Relaxed surfaces of Sc5Ni4Si6 (Immm)

Miller indices refer to the conventional cell with roughly a = 3.9 Å, b = 9.1 Å, c = 13.0 Å. A slab's termination, or an adsorbate's site, needn't be the most stable one. Unless it was free, the lattice is the bulk crystal's, which may come from another functional.

A (011) slab (8 Ni, 10 Sc and 12 Si atoms), relaxed in r2SCAN with the first 11 atoms held:
30
Lattice="3.8958 0 0 1.9479 7.9167 0 0 0 28.389" pbc="T T F"
Ni 1.948 6.016 12.119
Si 3.896 0.456 12.672
Sc 1.948 2.803 12.827
Si 3.896 5.149 12.982
Ni 3.896 7.506 13.535
Sc 1.948 5.738 14.854
Si 3.896 3.778 14.966
Sc 3.896 1.133 15.244
Si 3.896 7.188 15.856
Ni 1.948 3.278 16.083
Ni 3.896 5.13 16.975
Sc 3.896 2.82 7.513
Si 1.948 1.045 7.765
Sc 3.896 6.313 7.874
Si 1.948 4.404 8.366
Ni 3.896 0.449 8.756
Ni 1.948 2.429 9.664
Si 1.948 6.311 9.788
Sc 3.896 4.483 10.406
Si 3.896 1.857 10.725
Sc 3.896 7.786 10.784
Si 1.948 1.215 17.209
Sc 1.948 7.261 17.798
Si 1.948 4.619 18.089
Sc 3.896 2.68 18.194
Ni 1.948 0.872 19.579
Sc 3.896 5.64 19.951
Si 1.948 3.345 20.195
Si 3.896 0.006 20.368
Ni 3.896 2.293 20.61

A (013) slab (24 Ni, 30 Sc and 36 Si atoms), relaxed in r2SCAN:
90
Lattice="3.8958 0 0 0 29.975 0 0 0 26.633" pbc="T T F"
Sc 0 0.307 7.915
Sc 1.948 5.117 8.178
Si 1.948 10.355 8.207
Sc 0 20.14 8.193
Si 0 25.341 8.206
Si 1.948 2.124 8.533
Sc 0 12.293 8.646
Sc 1.948 27.278 8.617
Ni 0 3.184 8.722
Ni 1.948 8.069 8.679
Si 0 17.2 8.737
Ni 0 23.069 8.692
Ni 1.948 18.267 8.8
Si 1.948 21.988 8.804
Si 0 6.976 8.873
Si 0 14.747 9.809
Si 1.948 29.724 9.761
Sc 0 9.455 9.984
Sc 1.948 24.46 9.983
Si 0 4.958 10.128
Si 1.948 20.048 10.187
Ni 1.948 3.771 10.445
Si 1.948 11.395 10.365
Si 0 26.405 10.364
Ni 1.948 13.74 10.479
Ni 0 18.829 10.479
Ni 0 28.759 10.492
Sc 1.948 16.493 10.623
Sc 0 1.566 10.697
Sc 1.948 6.892 11.35
Sc 0 21.888 11.396
Sc 0 12.155 12.029
Sc 1.948 27.165 12.033
Ni 0 14.957 12.178
Si 0 17.317 12.243
Ni 1.948 29.943 12.16
Si 1.948 2.323 12.255
Ni 1.948 10.042 12.325
Ni 0 25.039 12.319
Si 0 8.864 12.63
Si 1.948 23.859 12.638
Sc 0 4.243 12.669
Sc 1.948 19.237 12.68
Si 1.948 13.947 12.886
Si 0 28.945 12.916
Si 0 6.692 13.717
Si 1.948 21.69 13.747
Sc 0 1.419 13.964
Si 1.948 11.778 13.995
Sc 1.948 16.4 13.953
Si 0 26.773 14.003
Ni 0 10.598 14.314
Ni 1.948 25.596 14.308
Si 1.948 3.34 14.378
Si 0 18.32 14.39
Ni 1.948 5.694 14.473
Ni 0 20.681 14.455
Sc 1.948 8.472 14.6
Sc 0 23.482 14.604
Sc 0 13.749 15.237
Sc 1.948 28.745 15.283
Sc 0 4.096 15.936
Sc 1.948 19.144 16.01
Ni 0 6.878 16.141
Ni 1.948 1.891 16.188
Ni 0 16.808 16.154
Ni 1.948 21.897 16.154
Si 0 9.232 16.269
Si 1.948 24.242 16.268
Si 1.948 15.589 16.446
Si 0 0.704 16.505
Sc 1.948 11.177 16.65
Sc 0 26.182 16.649
Si 0 20.89 16.824
Si 1.948 5.913 16.872
Si 1.948 13.649 17.829
Ni 1.948 17.371 17.833
Si 0 28.661 17.76
Ni 0 2.478 17.911
Ni 0 12.569 17.941
Si 0 18.438 17.896
Sc 1.948 8.359 18.016
Sc 0 23.344 17.987
Ni 1.948 27.568 17.954
Si 1.948 3.538 18.1
Si 0 10.296 18.427
Sc 0 15.497 18.44
Si 1.948 25.282 18.426
Sc 1.948 0.545 18.455
Sc 0 5.356 18.718

A (012) slab (16 Ni, 20 Sc and 24 Si atoms), relaxed in r2SCAN:
60
Lattice="3.8958 0 0 0 22.2176 0 0 0 24.7325" pbc="T T F"
Si 1.948 3.091 7.338
Sc 0 5.109 7.487
Si 1.948 13.13 7.556
Ni 1.948 0.889 8.221
Ni 0 12.127 8.151
Si 0 7.786 8.3
Sc 1.948 9.709 8.293
Sc 1.948 20.084 8.287
Sc 0 14.977 8.636
Si 0 22.035 8.619
Ni 1.948 6.863 9.049
Ni 0 18.252 9.145
Sc 0 2.485 9.228
Si 1.948 17.143 9.177
Si 1.948 4.48 9.292
Si 0 10.556 9.913
Sc 1.948 12.568 10.094
Si 0 20.26 10.236
Ni 0 8.264 10.518
Ni 1.948 19.157 10.745
Sc 0 5.506 10.794
Si 1.948 15.173 10.775
Sc 1.948 0.156 11.043
Ni 1.948 3.468 11.433
Si 1.948 7.398 11.406
Sc 0 17.054 11.37
Ni 0 14.293 11.652
Sc 1.948 9.997 11.825
Si 0 2.377 11.933
Si 0 11.942 11.907
Si 1.948 5.437 12.799
Si 1.948 18.089 12.825
Sc 0 20.034 12.908
Ni 1.948 15.739 13.081
Si 0 0.416 13.326
Ni 0 4.346 13.299
Sc 1.948 12.977 13.362
Sc 0 7.658 13.69
Sc 1.948 2.308 13.939
Ni 0 10.875 13.988
Si 0 14.859 13.957
Ni 1.948 21.768 14.214
Si 1.948 9.772 14.497
Sc 0 17.463 14.638
Si 1.948 19.475 14.82
Si 0 3.334 15.44
Sc 1.948 5.329 15.504
Ni 1.948 11.78 15.587
Si 0 12.888 15.555
Ni 0 0.951 15.683
Si 1.948 7.997 16.114
Sc 1.948 15.054 16.096
Si 1.948 0.028 16.432
Sc 0 9.947 16.445
Sc 0 20.323 16.44
Ni 0 6.925 16.511
Ni 1.948 17.905 16.582
Sc 1.948 2.705 17.246
Si 0 16.902 17.177
Si 0 4.723 17.395

A (123) slab (20 Ni, 25 Sc and 30 Si atoms), relaxed in r2SCAN:
75
Lattice="8.1529 0 0 -3.1045 11.4911 0 0 0 26.1278" pbc="T T F"
Si 5.378 3.166 7.432
Si -0.015 7.533 7.496
Sc 4.766 0.522 7.782
Sc -0.785 4.879 7.755
Si 4.12 11.236 7.784
Ni 7.126 1.941 8.286
Ni -0.349 9.601 8.324
Sc 4.056 5.421 8.429
Ni 6.028 7.632 8.379
Sc 2.724 8.803 8.529
Sc 1.491 0.824 8.639
Ni 1.433 3.782 8.574
Si 3.42 2.689 8.665
Si 1.467 6.072 8.711
Si -2.607 9.762 8.834
Si 6.27 6.018 9.913
Si 0.967 10.533 9.886
Si 0.074 2.707 10.082
Sc 5.638 3.331 10.214
Sc 0.004 7.875 10.261
Ni 0.09 4.974 10.505
Ni 3.692 1.164 10.576
Sc 6.807 0.074 10.733
Ni -1.317 10.518 10.669
Ni 2.372 6.662 10.766
Sc 2.478 3.721 11.019
Sc 4.905 8.248 10.959
Si 4.354 5.551 11.232
Si 2.343 8.943 11.237
Si 1.417 1.176 11.381
Si 5.003 1.869 12.338
Si -1.003 8.988 12.414
Si 1.031 5.614 12.475
Sc -1.542 6.273 12.658
Sc 0.85 10.828 12.658
Ni 0.993 7.879 12.909
Ni 4.645 4.032 13.004
Ni 2.719 1.916 13.124
Sc -0.394 2.974 13.064
Ni 3.267 9.56 13.219
Sc 3.409 6.611 13.47
Sc -2.351 11.166 13.47
Si 6.333 0.334 13.653
Si 5.263 8.451 13.713
Si 2.361 4.079 13.79
Si 5.947 4.772 14.747
Si 3.01 0.397 14.895
Si 1.917 8.496 14.891
Sc 4.886 2.227 15.108
Sc -0.646 9.191 15.169
Sc 0.557 5.874 15.395
Ni 1.888 10.777 15.361
Ni 5.577 6.921 15.459
Ni 7.274 0.974 15.623
Ni 3.672 4.784 15.552
Sc 1.726 2.617 15.914
Sc 4.256 9.565 15.867
Si -0.862 3.241 16.046
Si 3.293 6.906 16.242
Si -2.01 11.421 16.215
Si -1.286 7.678 17.294
Si 2.792 11.367 17.417
Si 3.944 3.259 17.463
Sc 5.873 5.124 17.489
Ni 5.931 2.166 17.554
Sc 1.536 8.636 17.599
Sc 3.308 0.527 17.699
Ni -1.768 9.807 17.749
Ni 0.238 4.007 17.842
Ni 4.609 7.838 17.804
Sc 2.598 5.426 18.346
Si 0.139 6.203 18.344
Sc -0.004 1.069 18.373
Si 4.275 9.906 18.632
Si 1.986 2.782 18.696
